Relaxed structures from a DFT study of an O vacancy holding one H in amorphous In-Ga-Zn oxide (In:Ga:Zn = 10:1:1)

They can include metastable forms and reference structures, such as a clean host or a free molecule. Learned potentials proposed many of the starting structures, and made any amorphous part.

A periodic cell (Ga6HIn60O104Zn6, charge +1), relaxed in r2SCAN:
177
Lattice="13.2396 0 0 0 13.2396 0 0 0 13.2396" pbc="T T T"
O 12.767 6.125 0.003
O 9.708 10.258 0.041
In 11.818 10.643 0.014
O 4.964 7.823 0.377
In 6.227 9.687 0.41
Zn 9.126 12.098 0.439
O 9.379 1.722 0.528
In 8.46 3.628 0.478
In 0.824 7.903 0.532
O 1.092 3.497 0.59
O 7.018 11.728 0.592
O 6.086 1.069 0.724
In 2.144 11.421 0.663
O 11.384 12.566 0.69
O 8.021 5.825 0.876
O 3.481 2.653 1.047
In 6.022 6.036 1.065
O 2.501 6.668 1.066
O 1.564 0.326 1.216
In 11.138 5.568 1.286
O 6.484 3.757 1.411
In 9.427 8.504 1.359
O 2.284 9.406 1.422
O 0.23 11.051 1.538
O 3.904 12.368 1.469
In 3.157 4.717 1.602
O 12.037 1.767 1.738
O 7.449 8.644 1.704
In 12.905 13.053 2.078
O 9.665 4.026 2.245
In 7.074 0.008 2.252
In 3.781 8.087 2.321
O 5.074 9.965 2.273
In 0.2 3.25 2.44
O 9.094 12.655 2.401
In 3.104 1.182 2.522
O 13.227 7.806 2.527
O 10.689 9.726 2.508
In 9.922 1.848 2.569
O 4.737 5.884 2.719
O 10.231 6.917 2.671
O 12.303 4.857 3.048
Ga 6.462 3.031 3.125
In 0.991 9.668 3.123
Ga 4.373 11.517 3.095
O 1.881 4.675 3.238
O 7.813 1.767 3.252
In 8.775 5.538 3.426
Zn 6.571 8.961 3.386
O 4.852 2.222 3.495
In 9.527 11.004 3.597
O 1.444 2.046 3.66
In 11.542 8.26 3.792
O 5.922 12.383 3.825
O 2.812 10.683 3.899
In 0.887 6.407 3.978
O 2.253 8.013 4.022
O 7.625 7.126 4.114
O 0.06 12.823 4.091
O 4.952 8.147 4.19
O 3.395 13.145 4.17
O 7.014 4.415 4.276
O 10.854 1.637 4.385
O 7.829 10.073 4.406
In 5.668 6.185 4.692
O 12.899 9.835 4.682
In 2.077 3.57 5.081
O 12.313 6.748 5.111
O 10.575 11.83 5.143
In 1.763 12.169 5.091
In 4.971 0.994 5.15
In 12.829 1.296 5.204
In 11.686 4.726 5.24
O 9.623 4.822 5.273
O 10.327 8.815 5.444
In 3.448 9.164 5.356
O 13.156 3.296 5.579
In 6.81 11.385 5.718
In 9.859 0.453 5.753
In 8.333 8.198 5.805
O 1.538 5.463 5.863
O 4.419 4.967 6.018
In 8.062 3.661 6.087
O 3.327 2.235 6.201
O 5.067 10.291 6.21
O 6.355 2.365 6.278
In 11.51 10.397 6.261
O 8.081 12.883 6.263
O 6.451 7.161 6.483
O 0.986 0.257 6.631
O 2.401 10.825 6.627
O 5.428 12.96 6.686
Zn 11.542 7.468 6.847
O 11.627 0.681 6.949
O 9.131 2.093 6.984
In 3.036 6.134 7.08
O 3.667 8.051 7.147
O 7.608 9.761 7.146
In 4.866 3.369 7.401
O 11.564 5.496 7.463
O 12.622 9.056 7.465
O 9.549 7.472 7.596
In 5.659 8.818 7.649
In 4.134 11.598 7.666
In 7.279 0.857 7.765
Zn 1.192 9.931 7.846
In 2.343 1.243 7.885
O 7.782 4.694 7.992
Zn 6.491 6.128 8.086
Ga 12.858 13.156 8.141
O 10.502 10.752 8.314
In 9.66 5.57 8.531
In 10.569 1.965 8.581
In 13.127 4.831 8.633
H 6.623 12.36 8.636
In 8.925 9.218 8.727
O 0.115 11.427 8.721
O 12.677 2.832 8.79
O 1.869 5.639 8.818
O 3.364 2.752 8.856
O 5.028 5.001 8.885
O 3.595 13.138 8.916
O 6.149 2.17 9.007
O 6.967 7.886 9.069
O 4.865 10.245 9.172
O 0.925 0.67 9.358
O 8.812 0.674 9.374
O 2.068 9.29 9.419
In 12.061 9.696 9.499
O 11.601 0.378 9.569
O 9.897 3.662 9.556
O 12.883 7.777 9.934
In 10.1 12.175 9.982
In 6.601 3.927 10.135
In 4.554 1.266 10.213
In 3.184 4.322 10.224
In 1.655 7.412 10.208
O 8.344 10.766 10.22
In 6.363 11.384 10.176
Ga 13.193 1.973 10.42
O 10.29 8.801 10.376
O 12.494 5.137 10.642
O 10.033 6.077 10.551
In 0.583 12.203 10.748
In 6.151 7.547 10.91
O 4.169 7.621 10.854
In 3.4 9.773 10.965
O 6.201 0.045 11.127
O 1.482 3.021 11.08
Ga 10.832 4.25 11.051
O 11.951 11.194 11.101
O 4.768 3.232 11.161
O 7.005 5.672 11.169
In 8.062 1.05 11.352
O 11.765 2.659 11.546
O 2.28 5.713 11.503
In 11.629 7.313 11.519
Zn 9.04 9.583 11.647
O 2.137 11.319 11.824
O 0.176 0.687 11.948
O 7.431 2.929 11.887
O 9.589 13.025 11.919
O 5.158 10.662 11.954
O 3.697 0.791 12.092
O 2.173 8.281 12.123
O 7.548 8.404 12.149
In 0.557 4.631 12.207
In 8.703 6.357 12.172
Ga 3.498 6.89 12.599
O 12.582 8.86 12.711
In 1.924 1.705 12.828
O 10.117 4.582 12.757
In 11.266 1.124 12.861
In 5.19 12.698 12.973
In 5.265 2.837 13.154
O 4.466 5.163 13.156
O 10.267 7.294 13.157

A periodic cell (Ga6HIn60O104Zn6, charge +1), relaxed in HSE06:
177
Lattice="13.2396 0 0 0 13.2396 0 0 0 13.2396" pbc="T T T"
O 12.768 6.128 0.002
O 9.72 10.255 0.036
O 4.961 7.828 0.43
In 6.218 9.681 0.414
Zn 9.091 12.082 0.418
O 1.035 3.446 0.546
In 8.452 3.625 0.469
In 0.825 7.903 0.545
O 9.39 1.738 0.56
O 6.987 11.718 0.578
O 6.038 1.048 0.748
In 2.127 11.422 0.658
O 11.415 12.577 0.67
O 7.991 5.803 0.806
O 3.462 2.689 1.065
In 6.023 6.04 1.077
O 2.512 6.675 1.085
O 1.57 0.333 1.21
In 11.129 5.556 1.273
O 6.484 3.738 1.407
In 9.431 8.499 1.352
O 2.272 9.417 1.431
O 0.233 11.065 1.548
O 3.883 12.348 1.454
In 3.207 4.746 1.648
O 7.463 8.661 1.699
O 12.031 1.757 1.757
In 12.917 13.063 2.074
O 9.627 4.037 2.242
In 7.065 0.005 2.25
In 3.781 8.122 2.319
O 5.074 9.969 2.275
In 0.201 3.248 2.408
O 9.057 12.606 2.376
In 3.102 1.197 2.511
O 0.008 7.806 2.538
O 10.652 9.697 2.536
In 9.919 1.886 2.584
O 4.777 5.849 2.744
O 10.234 6.899 2.655
O 12.27 4.814 3.011
Ga 6.479 3.033 3.129
In 0.989 9.681 3.128
Ga 4.372 11.523 3.08
O 7.814 1.755 3.237
O 1.863 4.689 3.218
Zn 6.584 8.961 3.383
O 4.869 2.225 3.5
In 8.805 5.531 3.466
O 1.452 2.065 3.624
In 9.509 11 3.587
In 11.544 8.238 3.779
O 5.918 12.373 3.809
O 2.815 10.704 3.909
In 0.925 6.431 3.975
O 2.266 8.042 4.023
O 7.651 7.111 4.136
O 0.088 12.835 4.087
O 4.957 8.137 4.172
O 3.397 13.175 4.157
O 7.039 4.403 4.294
O 10.831 1.56 4.379
O 7.832 10.072 4.423
In 5.694 6.194 4.708
O 12.873 9.814 4.657
In 2.035 3.553 5.058
O 12.345 6.729 5.085
In 1.791 12.203 5.096
In 4.95 1.024 5.159
In 12.8 1.276 5.203
In 11.713 4.73 5.209
O 10.537 11.786 5.162
O 9.663 4.77 5.26
In 3.474 9.181 5.343
O 13.14 3.275 5.545
O 10.349 8.749 5.462
In 6.805 11.394 5.708
In 9.853 0.417 5.779
O 1.574 5.452 5.826
In 8.336 8.204 5.824
In 8.082 3.653 6.1
O 4.472 5.021 6.08
O 3.312 2.277 6.203
O 5.078 10.299 6.211
In 11.505 10.361 6.24
O 6.35 2.377 6.314
O 8.061 12.887 6.273
O 6.46 7.187 6.484
O 0.997 0.28 6.627
O 2.415 10.856 6.632
O 5.413 12.969 6.657
Zn 11.547 7.465 6.834
O 11.633 0.66 6.938
O 9.139 2.075 6.986
In 3.022 6.152 7.066
O 3.673 8.055 7.114
O 7.616 9.765 7.148
In 4.866 3.392 7.41
O 11.587 5.517 7.47
O 12.625 9.072 7.47
O 9.539 7.482 7.623
In 5.661 8.829 7.641
In 4.151 11.615 7.663
In 7.269 0.866 7.765
In 2.343 1.259 7.888
O 7.834 4.726 7.935
Zn 1.216 9.951 7.87
Zn 6.515 6.122 8.076
Ga 12.864 13.157 8.143
O 10.498 10.754 8.325
In 9.681 5.583 8.54
In 10.569 1.966 8.583
H 6.581 12.38 8.643
In 13.116 4.825 8.654
In 8.925 9.235 8.726
O 0.124 11.432 8.738
O 12.679 2.831 8.786
O 1.857 5.646 8.802
O 3.379 2.755 8.856
O 5.059 4.979 8.917
O 3.607 13.167 8.894
O 6.163 2.161 9.048
O 6.94 7.901 9.059
O 4.868 10.262 9.158
O 0.921 0.676 9.349
O 8.808 0.666 9.361
O 2.105 9.25 9.418
O 11.586 0.369 9.545
O 9.937 3.678 9.537
In 12.044 9.704 9.491
O 12.883 7.811 9.979
In 10.095 12.181 9.983
In 4.552 1.259 10.221
In 6.551 3.913 10.184
In 3.173 4.304 10.225
In 1.641 7.405 10.222
O 8.33 10.772 10.219
In 6.352 11.378 10.178
Ga 13.191 1.978 10.42
O 10.283 8.81 10.374
O 10.065 6.076 10.56
O 12.515 5.117 10.654
In 0.575 12.211 10.749
In 6.165 7.535 10.893
O 4.196 7.648 10.917
In 3.393 9.76 10.979
O 6.185 0.03 11.134
O 1.478 3.03 11.07
Ga 10.847 4.245 11.054
O 7.048 5.678 11.1
O 11.953 11.194 11.093
O 4.745 3.22 11.198
In 8.037 1.041 11.303
O 11.732 2.621 11.524
O 2.298 5.713 11.487
In 11.624 7.341 11.542
Zn 9.025 9.578 11.646
O 2.112 11.303 11.824
O 0.187 0.689 11.929
O 7.434 2.905 11.888
O 9.561 13.041 11.913
O 5.141 10.655 11.951
O 3.688 0.791 12.095
O 2.16 8.26 12.132
O 7.534 8.397 12.144
In 0.582 4.652 12.212
In 8.711 6.347 12.15
Ga 3.506 6.894 12.619
In 1.91 1.7 12.815
O 10.124 4.571 12.76
O 12.566 8.863 12.764
In 11.242 1.136 12.88
In 5.175 12.686 12.973
In 5.245 2.814 13.185
O 4.47 5.186 13.174
O 10.251 7.289 13.152
In 11.818 10.662 13.236

A periodic cell (Ga6HIn60O104Zn6, charge -1), relaxed in r2SCAN:
177
Lattice="13.2396 0 0 0 13.2396 0 0 0 13.2396" pbc="T T T"
O 9.668 10.275 0.049
In 11.795 10.623 0.07
O 4.94 7.889 0.368
In 6.207 9.698 0.424
Zn 9.074 12.146 0.366
O 0.929 3.337 0.498
In 8.466 3.599 0.539
In 0.846 7.902 0.532
O 9.379 1.701 0.619
In 2.122 11.364 0.603
O 7.024 11.722 0.623
O 11.429 12.568 0.693
O 8.058 5.779 0.848
O 5.846 1.059 0.976
O 3.474 2.82 1.03
In 6.1 6.191 1.079
O 2.522 6.668 1.069
O 1.651 0.305 1.176
In 11.135 5.566 1.267
In 9.372 8.484 1.348
O 3.931 12.091 1.282
O 2.274 9.379 1.447
O 6.48 3.77 1.5
O 0.239 11.042 1.543
In 3.282 4.816 1.692
O 7.369 8.48 1.673
O 12.005 1.722 1.834
In 13.005 13.072 2.076
O 9.655 3.99 2.306
O 5.132 9.94 2.313
In 7.08 13.231 2.293
In 0.167 3.239 2.404
In 3.789 8.123 2.359
O 10.702 9.7 2.431
O 9.108 12.66 2.352
In 3.165 1.341 2.453
O 13.231 7.824 2.507
In 9.888 1.779 2.645
O 4.801 5.994 2.731
O 10.197 6.905 2.657
O 12.287 4.873 2.983
Ga 4.362 11.524 3.024
Ga 6.42 3.021 3.195
O 1.853 4.737 3.204
In 1.019 9.709 3.166
O 7.756 1.742 3.336
Zn 6.599 8.988 3.401
O 1.494 2.08 3.536
In 8.768 5.503 3.451
In 9.651 11.052 3.545
O 4.815 2.293 3.702
In 11.522 8.248 3.755
O 5.969 12.321 3.847
O 3.501 13.114 3.796
In 0.853 6.453 3.939
O 2.826 10.708 3.912
O 7.645 7.116 4.116
O 2.279 8.012 4.059
O 0.197 12.82 4.085
O 4.98 8.205 4.243
O 6.984 4.418 4.342
O 7.97 10.026 4.324
O 10.636 1.416 4.492
In 5.69 6.26 4.723
O 12.863 9.733 4.651
In 1.821 3.575 5.025
In 5.025 0.786 5.144
O 12.25 6.722 5.065
O 10.738 11.78 5.117
In 11.637 4.721 5.201
In 1.968 12.348 5.161
In 12.573 1.1 5.262
O 9.582 4.817 5.315
O 12.956 3.161 5.367
In 3.48 9.255 5.379
O 10.365 8.768 5.466
In 7.102 11.379 5.697
In 9.538 0.178 5.798
In 8.396 8.152 5.814
O 1.337 5.488 5.854
O 4.375 5.18 5.987
In 7.983 3.672 6.129
O 5.194 10.387 6.178
In 11.585 10.337 6.276
O 3.48 0.014 6.37
O 2.932 2.663 6.422
O 6.215 2.426 6.479
O 6.522 7.193 6.512
O 2.418 10.741 6.613
O 0.785 0.283 6.67
O 6.092 12.956 6.661
Zn 11.557 7.428 6.832
O 11.4 0.53 7.021
O 8.995 2.045 6.974
In 2.869 6.247 6.958
O 3.706 8.072 7.13
O 7.718 9.774 7.111
In 4.647 3.53 7.267
O 11.579 5.449 7.452
O 12.664 8.984 7.481
O 9.582 7.441 7.624
In 5.7 8.872 7.612
In 4.266 11.712 7.584
In 7.316 0.953 7.838
Zn 1.246 9.913 7.84
In 2.442 1.12 7.865
O 7.796 4.721 8.014
Zn 6.488 6.146 8.112
Ga 12.854 13.127 8.138
O 10.545 10.705 8.332
In 10.581 1.904 8.52
In 9.687 5.524 8.533
In 13.146 4.769 8.614
O 12.667 2.774 8.743
In 8.968 9.196 8.743
O 0.113 11.376 8.731
O 1.889 5.587 8.777
H 6.716 12.388 8.77
O 3.586 2.588 8.927
O 5.064 4.952 8.88
O 6.994 7.938 9.062
O 4.901 10.234 9.12
O 3.759 13.028 9.092
O 0.998 0.616 9.348
O 8.948 0.553 9.267
O 2.07 9.216 9.415
O 6.555 1.999 9.473
In 12.101 9.645 9.508
O 11.697 0.383 9.633
O 9.903 3.587 9.553
O 12.914 7.728 9.96
In 10.178 12.142 10.031
In 6.568 3.959 10.189
In 3.183 4.23 10.188
In 1.689 7.349 10.217
O 8.384 10.732 10.233
In 6.377 11.355 10.199
In 4.639 1.232 10.289
Ga 13.166 1.884 10.38
O 10.326 8.746 10.396
O 12.514 5.074 10.616
O 10.073 6.015 10.555
In 0.587 12.173 10.728
O 4.193 7.604 10.84
In 6.176 7.604 10.904
In 3.434 9.757 10.897
O 1.475 2.99 11.003
Ga 10.851 4.193 11.048
In 8.018 1.133 11.115
O 7.042 5.722 11.108
O 11.937 11.157 11.116
O 4.782 3.266 11.221
O 6.253 13.214 11.256
O 11.767 2.609 11.543
O 2.326 5.657 11.489
In 11.659 7.284 11.539
Zn 9.072 9.553 11.648
O 2.142 11.268 11.769
O 0.186 0.642 11.934
O 5.204 10.587 11.913
O 9.544 13.117 11.889
O 7.415 2.927 12.009
O 2.191 8.244 12.118
O 3.742 0.847 12.159
In 0.581 4.596 12.181
In 8.732 6.316 12.153
O 7.592 8.368 12.171
Ga 3.533 6.88 12.599
O 12.588 8.862 12.724
In 1.905 1.67 12.773
O 10.143 4.54 12.772
In 11.231 1.127 12.898
In 5.203 12.693 13.004
In 5.306 2.863 13.201
O 4.564 5.254 13.19
O 12.789 6.114 13.207
O 10.273 7.284 13.16

A periodic cell (Ga6HIn60O104Zn6, charge -1), relaxed in HSE06:
177
Lattice="13.2396 0 0 0 13.2396 0 0 0 13.2396" pbc="T T T"
O 9.695 10.268 0.04
In 11.806 10.649 0.036
O 4.937 7.891 0.421
In 6.189 9.693 0.434
Zn 9.04 12.113 0.353
O 0.937 3.331 0.478
In 8.447 3.596 0.532
In 0.844 7.897 0.543
O 9.382 1.715 0.643
In 2.111 11.353 0.588
O 7.001 11.708 0.61
O 11.469 12.582 0.669
O 8.01 5.761 0.784
O 5.843 1.033 0.968
O 3.483 2.844 1.073
In 6.079 6.177 1.087
O 2.523 6.674 1.078
O 1.662 0.324 1.18
O 3.921 12.046 1.248
In 11.119 5.553 1.251
In 9.383 8.482 1.34
O 2.263 9.38 1.448
O 6.47 3.745 1.5
O 0.249 11.059 1.543
In 3.286 4.836 1.713
O 7.394 8.523 1.674
O 12.009 1.722 1.835
In 13.018 13.084 2.069
O 9.603 3.995 2.3
O 5.13 9.945 2.323
O 9.084 12.616 2.332
In 7.081 13.226 2.288
In 0.171 3.242 2.374
In 3.793 8.144 2.361
In 3.143 1.372 2.477
O 0.01 7.816 2.518
O 10.663 9.677 2.469
O 10.197 6.886 2.64
In 9.887 1.815 2.656
O 4.813 5.978 2.748
O 12.236 4.815 2.946
Ga 4.353 11.531 3.004
Ga 6.433 3.019 3.205
O 1.83 4.761 3.2
In 1.022 9.717 3.161
O 7.759 1.731 3.318
Zn 6.608 9.002 3.404
O 1.491 2.125 3.537
In 8.781 5.501 3.478
In 9.63 11.048 3.552
O 4.839 2.273 3.722
In 11.526 8.227 3.741
O 5.96 12.329 3.829
O 3.493 13.119 3.77
O 2.824 10.721 3.917
In 0.899 6.493 3.958
O 2.3 8.048 4.049
O 7.663 7.104 4.139
O 0.216 12.857 4.077
O 4.987 8.203 4.235
O 7 4.411 4.352
O 7.968 10.029 4.359
O 10.637 1.368 4.474
O 12.862 9.711 4.63
In 5.704 6.271 4.735
In 1.789 3.597 5.031
O 12.274 6.702 5.037
In 5.048 0.747 5.115
O 10.735 11.741 5.122
In 11.651 4.721 5.155
In 1.976 12.361 5.158
In 12.568 1.103 5.266
O 9.613 4.772 5.291
O 12.945 3.163 5.381
In 3.504 9.276 5.372
O 10.382 8.712 5.473
In 7.143 11.393 5.739
In 9.544 0.153 5.801
O 1.384 5.524 5.834
In 8.397 8.16 5.831
O 4.412 5.202 6.025
In 8.002 3.67 6.136
In 11.588 10.301 6.248
O 5.21 10.405 6.187
O 3.483 0.048 6.349
O 6.226 2.447 6.503
O 2.873 2.737 6.476
O 6.524 7.218 6.515
O 2.433 10.759 6.611
O 0.786 0.282 6.664
O 6.097 12.971 6.662
Zn 11.563 7.419 6.82
O 11.405 0.536 7.016
O 8.993 2.029 6.973
In 2.892 6.248 6.978
O 3.715 8.076 7.1
O 7.728 9.777 7.124
In 4.645 3.527 7.267
O 11.597 5.469 7.463
O 12.66 8.997 7.482
O 9.574 7.453 7.646
In 5.695 8.885 7.609
In 4.273 11.737 7.569
In 7.306 0.979 7.84
In 2.437 1.136 7.855
Zn 1.27 9.927 7.86
O 7.851 4.755 7.958
Zn 6.517 6.139 8.105
Ga 12.855 13.129 8.134
O 10.537 10.71 8.349
In 10.575 1.898 8.522
In 9.711 5.538 8.545
In 13.136 4.752 8.626
In 8.969 9.207 8.749
O 0.121 11.376 8.739
O 12.664 2.768 8.751
O 1.873 5.589 8.771
H 6.695 12.396 8.771
O 3.596 2.585 8.936
O 5.081 4.933 8.886
O 6.97 7.955 9.055
O 4.895 10.254 9.108
O 3.75 13.049 9.063
O 0.992 0.62 9.331
O 8.934 0.563 9.276
O 2.109 9.169 9.405
O 6.541 1.999 9.489
O 9.945 3.601 9.535
In 12.082 9.656 9.496
O 11.684 0.371 9.616
O 12.909 7.765 10.003
In 10.166 12.151 10.03
In 6.515 3.941 10.232
In 3.166 4.209 10.19
In 1.665 7.341 10.232
O 8.372 10.734 10.237
In 6.368 11.346 10.194
In 4.623 1.221 10.291
Ga 13.165 1.881 10.382
O 10.321 8.754 10.397
O 12.532 5.053 10.621
O 10.1 6.014 10.566
In 0.59 12.178 10.715
O 4.22 7.624 10.897
In 6.192 7.586 10.889
In 3.437 9.741 10.897
O 1.471 2.992 11.007
O 7.082 5.718 11.03
In 7.987 1.115 11.11
Ga 10.866 4.187 11.051
O 11.945 11.16 11.105
O 4.756 3.257 11.254
O 6.227 13.199 11.25
O 11.749 2.58 11.544
O 2.331 5.655 11.471
In 11.649 7.311 11.56
Zn 9.055 9.544 11.649
O 2.125 11.246 11.759
O 0.212 0.636 11.91
O 5.2 10.57 11.906
O 9.518 13.119 11.891
O 7.403 2.902 12.016
In 8.733 6.304 12.135
O 2.177 8.226 12.122
O 3.737 0.852 12.163
In 0.597 4.609 12.184
O 7.589 8.341 12.163
Ga 3.533 6.887 12.614
In 1.897 1.661 12.766
O 10.138 4.527 12.773
O 12.57 8.86 12.778
In 11.197 1.135 12.914
In 5.193 12.682 13
In 5.289 2.831 13.225
O 4.551 5.271 13.199
O 12.781 6.11 13.202
O 10.255 7.271 13.158

A periodic cell (Ga6HIn60O104Zn6, charge +1), relaxed in r2SCAN:
177
Lattice="13.2396 0 0 0 13.2396 0 0 0 13.2396" pbc="T T T"
O 4.41 5.046 0.002
In 11.683 10.577 0.198
O 4.961 7.738 0.269
In 6.043 9.717 0.396
Zn 9.037 12.16 0.366
In 8.472 3.494 0.466
In 0.867 7.969 0.486
O 9.441 1.662 0.615
O 6.913 11.73 0.588
O 6.161 1.113 0.662
O 1.106 3.628 0.718
O 11.356 12.556 0.711
O 8.044 5.722 0.821
In 2.112 11.47 0.838
In 6.033 6.002 1.035
O 2.475 6.694 1.053
O 3.431 2.614 1.189
In 9.314 8.491 1.246
In 11.224 5.36 1.325
O 1.542 0.351 1.354
O 6.498 3.715 1.43
O 7.311 8.486 1.521
O 2.278 9.407 1.453
In 3.047 4.713 1.619
O 3.898 12.448 1.575
O 0.188 11.044 1.677
O 12.063 1.76 1.784
O 9.69 3.977 2.234
In 12.849 13.037 2.154
In 3.762 8.045 2.345
O 10.694 9.712 2.281
O 5.006 9.939 2.265
In 7.065 13.237 2.26
O 10.239 6.888 2.428
O 9.061 12.587 2.392
In 0.221 3.187 2.53
O 0.036 7.788 2.497
In 9.959 1.796 2.615
In 3.117 1.164 2.678
O 4.73 5.937 2.693
O 12.313 4.806 3.085
Ga 4.393 11.506 3.131
Ga 6.471 2.991 3.153
In 1.012 9.669 3.178
O 7.837 1.742 3.281
O 1.889 4.756 3.332
In 8.779 5.517 3.335
Zn 6.57 8.917 3.279
O 4.899 2.168 3.614
In 11.518 8.253 3.628
In 9.56 10.906 3.574
O 1.49 2.091 3.772
O 5.904 12.385 3.837
O 2.8 10.755 3.921
In 0.866 6.471 4.014
O 7.642 7.115 3.975
O 2.273 8.045 4.096
O 4.971 8.178 4.197
O 7.755 10.092 4.248
O 0.122 12.861 4.169
O 7.014 4.408 4.282
O 10.909 1.676 4.425
O 3.41 13.197 4.377
O 12.839 9.755 4.638
In 5.663 6.207 4.659
O 12.213 6.78 5.018
O 10.692 11.851 5.002
In 2.067 3.676 5.148
O 10.192 9.039 5.081
In 11.686 4.722 5.236
O 9.627 4.872 5.233
In 1.79 12.226 5.239
In 12.868 1.31 5.299
In 4.91 1.032 5.367
In 3.505 9.274 5.368
O 13.157 3.322 5.625
In 6.821 11.382 5.649
In 9.895 0.393 5.687
In 8.389 8.158 5.672
O 4.285 5.073 5.943
O 1.394 5.551 5.962
In 8.078 3.702 6.072
O 5.064 10.408 6.24
In 11.492 10.356 6.19
O 3.246 2.366 6.304
O 8.163 12.794 6.261
O 6.288 2.472 6.42
O 6.559 7.124 6.41
O 2.44 10.868 6.706
O 0.982 0.324 6.771
Zn 11.78 7.426 6.842
O 5.621 12.951 6.835
O 9.086 2.063 6.87
O 11.615 0.648 6.998
In 2.963 6.319 7.015
O 7.692 9.717 6.987
O 3.804 8.12 7.101
In 4.747 3.544 7.362
O 11.778 5.495 7.411
O 9.72 7.487 7.4
O 12.69 9.037 7.413
In 7.302 0.893 7.648
In 5.776 8.863 7.566
Zn 1.251 9.94 7.917
In 4.133 11.689 7.898
O 7.986 4.695 8.004
Zn 6.715 6.159 8.046
In 2.117 1.636 8.087
O 10.548 10.724 8.169
Ga 12.93 13.102 8.199
In 9.868 5.581 8.387
In 10.477 1.762 8.503
In 0.125 4.767 8.531
O 3.721 0.369 8.613
In 8.961 9.232 8.59
O 0.262 2.739 8.676
O 5.337 4.976 8.822
O 2.031 5.725 8.819
O 0.095 11.35 8.795
O 3.451 3.03 8.991
O 7.042 7.869 9.031
O 5.263 10.304 9.079
O 8.843 0.492 9.176
O 10.338 3.629 9.249
O 6.495 1.968 9.312
O 2.23 9.1 9.315
In 12.031 9.669 9.425
O 11.636 0.344 9.591
O 0.974 0.497 9.556
H 3.084 11.532 9.697
O 12.93 7.842 10.024
In 10.108 12.113 10.004
In 6.781 3.932 10.1
O 8.431 10.786 10.073
In 4.568 1.37 10.205
In 1.695 7.362 10.24
O 10.268 8.71 10.186
In 3.564 4.691 10.308
Ga 0.102 1.944 10.487
O 12.637 5.055 10.509
O 10.126 5.926 10.457
In 6.434 10.963 10.639
O 4.214 6.798 10.774
In 6.08 7.549 10.837
Ga 10.971 4.202 10.917
In 3.054 10.146 10.948
In 0.311 12.204 10.899
In 7.904 1.015 11.034
O 6.167 13.041 11.02
O 11.757 11.103 11.123
O 4.982 3.296 11.197
O 7.017 5.732 11.187
O 1.526 2.918 11.281
O 11.803 2.616 11.443
In 11.594 7.331 11.503
O 2.168 5.689 11.599
Zn 9.075 9.434 11.568
O 7.856 2.987 11.694
O 7.029 9.142 11.758
O 9.493 13.131 11.853
O 0.083 0.688 12.11
O 3.759 0.928 12.139
In 8.795 6.022 12.099
O 2.356 8.341 12.054
O 4.774 10.758 12.134
O 1.721 11.303 12.085
In 0.53 4.576 12.209
Ga 3.501 6.825 12.597
O 10.236 4.528 12.729
O 9.826 7.673 12.663
In 11.226 1.093 12.814
O 12.506 8.838 12.8
In 1.899 1.691 12.962
In 5.151 12.763 12.982
In 5.14 2.84 13.229
O 12.628 6.127 13.157
O 9.555 10.317 13.197
